Relaxed point defects in ZnBe3Se4 (I-42m)

Each is one defect in a periodic cell, named by the atoms that it adds and removes. Nearby atoms may have rearranged, and its site needn't be the most stable one. Unless it was free, the lattice is the bulk crystal's, which may come from another functional.

As in place of one Se atom (AsBe18Se23Zn6, atomic moments summing to 0.6 μB), relaxed in HSE06:
48
Lattice="2.6473 -7.9418 -5.272 2.6473 7.9418 -5.272 7.9418 -2.6473 5.272" pbc="T T T"
Be 5.306 -2.636 -7.922
Be 7.947 -0.012 -7.898
Be 5.289 2.646 -7.9
Se 4.045 -4.041 -6.709
Se 6.532 -1.256 -6.646
Se 4.048 1.234 -6.649
Be 5.244 -5.345 -5.393
Zn 7.923 -2.678 -5.259
Be 5.293 -0.009 -5.282
Be 10.59 -0.001 -5.254
Zn 2.648 2.651 -5.272
Se 6.469 -4.127 -3.881
Se 11.854 -4.022 -3.891
Se 4.06 -1.252 -3.9
Se 9.343 -1.252 -3.878
Se 6.538 1.232 -3.894
Se 4.065 4.065 -3.89
As 4.132 -6.462 -3.794
Be 2.656 -0.007 -2.668
Be 5.306 2.645 -2.657
Be 7.93 -5.315 -2.635
Be 5.275 -2.665 -2.636
Be 10.59 -2.643 -2.628
Be 7.937 -0.004 -2.64
Se 9.184 -9.148 -1.395
Se 6.718 -6.719 -1.369
Se 3.875 -3.874 -1.368
Se 9.172 -3.892 -1.4
Se 1.434 -1.404 -1.392
Se 6.7 -1.422 -1.401
Se 3.899 1.399 -1.435
Se 9.179 1.415 -1.391
Se 6.707 3.885 -1.392
Zn 5.299 -5.293 -0.003
Zn 10.58 -5.311 -0.002
Be 7.937 -2.654 -0.014
Be 2.663 -2.635 0.014
Zn 5.291 -0.001 -0.007
Be 7.953 2.66 -0.017
Se 9.168 -6.701 1.403
Se 6.708 -3.88 1.392
Se 3.904 -1.409 1.4
Se 9.173 -1.415 1.375
Se 6.706 1.427 1.369
Be 7.94 -5.291 2.632
Be 5.301 -2.646 2.634
Be 7.94 0.012 2.604
Zn 7.957 -2.625 5.219

As in place of one Se atom (AsBe18Se23Zn6, charge -1), relaxed in HSE06:
48
Lattice="2.6473 -7.9418 -5.272 2.6473 7.9418 -5.272 7.9418 -2.6473 5.272" pbc="T T T"
Be 5.278 -2.638 -7.92
Se 4.061 -4.052 -6.678
Se 6.53 -1.248 -6.658
Se 4.052 1.235 -6.655
Be 5.267 -5.321 -5.256
Zn 2.649 -2.666 -5.267
Zn 7.941 -2.645 -5.269
Be 5.293 -0.01 -5.288
Zn 2.649 2.642 -5.273
Zn 2.711 -7.875 -5.209
As 4.086 -6.508 -3.871
Se 6.545 -4.051 -3.884
Se 11.814 -4.059 -3.903
Se 4.064 -1.242 -3.884
Se 9.365 -1.233 -3.887
Se 6.539 1.236 -3.896
Se 4.059 4.064 -3.893
Be 5.265 -7.906 -2.674
Be 2.69 -5.327 -2.676
Be 7.932 -5.293 -2.632
Be 5.3 -2.659 -2.634
Be 10.601 -2.653 -2.64
Be 2.646 -0.011 -2.632
Be 7.949 0 -2.646
Be 5.293 2.642 -2.649
Se 9.174 -9.191 -1.399
Se 6.72 -6.712 -1.383
Se 3.882 -3.871 -1.381
Se 9.184 -3.883 -1.386
Se 1.397 -1.413 -1.399
Se 6.711 -1.406 -1.389
Se 3.891 1.416 -1.407
Se 9.176 1.415 -1.392
Se 6.706 3.882 -1.399
Be 7.96 -7.937 -0.012
Zn 5.301 -5.292 -0.022
Be 7.944 -2.65 -0.003
Be 2.651 -2.634 -0.015
Zn 5.276 -0.001 0.002
Be 7.933 2.646 -0.001
Se 9.174 -6.706 1.396
Se 6.706 -3.883 1.385
Se 3.884 -1.419 1.39
Se 9.175 -1.411 1.392
Se 6.694 1.409 1.386
Be 7.953 -5.294 2.622
Be 5.293 -2.638 2.622
Be 7.931 -0.001 2.644

As in place of one Se atom (AsBe18Se23Zn6, charge +1), relaxed in HSE06:
48
Lattice="2.6473 -7.9418 -5.272 2.6473 7.9418 -5.272 7.9418 -2.6473 5.272" pbc="T T T"
Be 5.315 -2.628 -7.934
Se 4.022 -4.013 -6.753
Se 6.516 -1.186 -6.676
Se 4.086 1.255 -6.655
Be 5.201 -5.386 -5.59
Zn 8.089 -2.462 -5.448
Be 5.29 0.016 -5.254
Zn 2.661 2.659 -5.275
Be 10.645 -0.003 -5.163
Zn 7.96 2.663 -5.23
Be 5.301 5.356 -5.174
Se 11.866 -4.002 -3.879
Se 4.057 -1.265 -3.91
Se 6.546 1.237 -3.877
Se 4.06 4.078 -3.871
Se 9.353 -1.249 -3.822
As 4.385 -6.199 -3.677
Se 6.175 -4.416 -3.727
Be 2.658 -0.008 -2.699
Be 5.305 2.652 -2.672
Be 5.412 -7.876 -2.564
Be 7.936 -5.391 -2.571
Be 5.194 -2.659 -2.572
Be 10.604 -2.647 -2.598
Be 7.92 0.008 -2.608
Be 10.596 2.66 -2.607
Be 2.7 -5.192 -2.545
Se 3.919 1.374 -1.481
Se 9.202 -9.116 -1.368
Se 9.159 -3.899 -1.407
Se 1.47 -1.391 -1.372
Se 6.691 -1.445 -1.409
Se 9.177 1.424 -1.371
Se 6.714 3.87 -1.382
Se 6.776 -6.733 -1.241
Se 3.861 -3.815 -1.243
Zn 10.568 -5.31 -0.005
Be 7.934 -2.659 -0.01
Zn 5.295 -0.01 -0.016
Be 7.957 2.657 0.014
Se 6.725 -3.868 1.425
Se 9.18 -1.412 1.356
Se 6.69 1.423 1.366
Se 9.209 -6.683 1.46
Se 3.923 -1.368 1.45
Be 7.943 0.015 2.572
Be 5.323 -2.631 2.653
Zn 7.884 -2.709 5.116

As in place of one Se atom (AsBe18Se23Zn6, charge +3), loosely relaxed in HSE06:
48
Lattice="2.6473 -7.9418 -5.272 2.6473 7.9418 -5.272 7.9418 -2.6473 5.272" pbc="T T T"
Be 5.634 -2.308 -8.234
Be 8.292 -0.327 -7.598
Be 5.254 2.898 -7.557
Se 4.119 1.256 -6.658
Se 6.582 -1.22 -6.632
Se 3.815 -4.509 -6.233
Be 5.771 -5.074 -5.538
Be 10.492 -0.101 -5.359
Zn 2.643 2.64 -5.265
Zn 7.921 2.632 -5.256
Zn 7.989 -2.718 -5.244
Zn 2.633 -2.54 -5.221
Be 5.315 0.032 -5.243
Be 5.25 5.334 -5.24
As 3.187 -5.839 -4.278
Se 11.838 -4.075 -3.868
Se 9.363 -1.278 -3.886
Se 4.095 -1.232 -3.874
Se 6.564 1.219 -3.885
Se 4.073 4.023 -3.876
Se 6.555 -4.096 -3.824
Be 8.035 -5.336 -2.657
Be 2.65 0.001 -2.661
Be 7.964 -0.023 -2.656
Be 7.877 5.167 -2.725
Be 5.331 -2.595 -2.619
Be 10.627 -2.629 -2.632
Be 5.366 2.608 -2.64
Be 10.446 2.817 -2.435
Se 8.983 -9.267 -1.539
Se 6.701 -6.656 -1.4
Se 9.22 -3.89 -1.416
Se 6.766 -1.421 -1.387
Se 3.989 1.334 -1.418
Se 9.2 1.377 -1.386
Se 6.715 3.821 -1.386
Se 3.938 -3.746 -1.288
Se 1.397 -1.35 -1.348
Zn 10.39 5.321 -0.119
Be 7.985 -2.671 -0.02
Zn 5.398 -0.028 0.031
Be 7.971 2.594 -0.004
Se 9.195 -6.842 1.291
Se 6.74 -3.936 1.344
Se 3.895 -1.428 1.349
Se 9.206 -1.435 1.375
Se 6.791 1.373 1.42
Be 7.847 -0.19 2.604

As in place of one Se atom (AsBe18Se23Zn6, charge +2, atomic moments summing to 0.7 μB), loosely relaxed in HSE06:
48
Lattice="2.6473 -7.9418 -5.272 2.6473 7.9418 -5.272 7.9418 -2.6473 5.272" pbc="T T T"
Be 5.305 -2.632 -7.956
Be 5.274 2.754 -7.77
Se 4.01 -4.006 -6.783
Se 6.503 -1.201 -6.685
Se 4.081 1.236 -6.673
Be 5.205 -5.355 -5.618
Zn 8.101 -2.464 -5.466
Be 5.28 0.006 -5.245
Be 10.644 -0.034 -5.164
Zn 7.956 2.651 -5.223
Be 5.268 5.355 -5.175
Se 11.85 -4.012 -3.894
Se 4.05 -1.276 -3.923
Se 6.535 1.225 -3.893
Se 4.053 4.063 -3.89
Se 9.345 -1.257 -3.835
As 4.399 -6.205 -3.705
Se 6.174 -4.429 -3.746
Be 2.651 -0.01 -2.719
Be 5.293 2.641 -2.684
Be 7.94 -5.417 -2.586
Be 5.18 -2.665 -2.588
Be 10.585 -2.66 -2.612
Be 7.906 -0.005 -2.621
Be 10.58 2.658 -2.609
Be 5.401 -7.91 -2.506
Se 3.91 1.362 -1.493
Se 9.198 -9.127 -1.399
Se 9.15 -3.921 -1.435
Se 6.675 -1.459 -1.431
Se 1.464 -1.399 -1.401
Se 9.181 1.401 -1.397
Se 6.702 3.861 -1.405
Se 3.849 -3.839 -1.261
Se 6.774 -6.748 -1.245
Zn 10.567 -5.308 -0.023
Be 7.93 -2.667 -0.034
Zn 5.295 -0.01 -0.032
Zn 10.587 0.004 0.001
Be 7.959 2.651 -0.005
Se 9.167 -1.426 1.338
Se 6.692 1.421 1.336
Se 9.214 -6.699 1.431
Se 6.722 -3.865 1.398
Se 3.899 -1.36 1.425
Be 7.936 0.014 2.548
Be 5.312 -2.642 2.651
Zn 7.855 -2.735 5.097
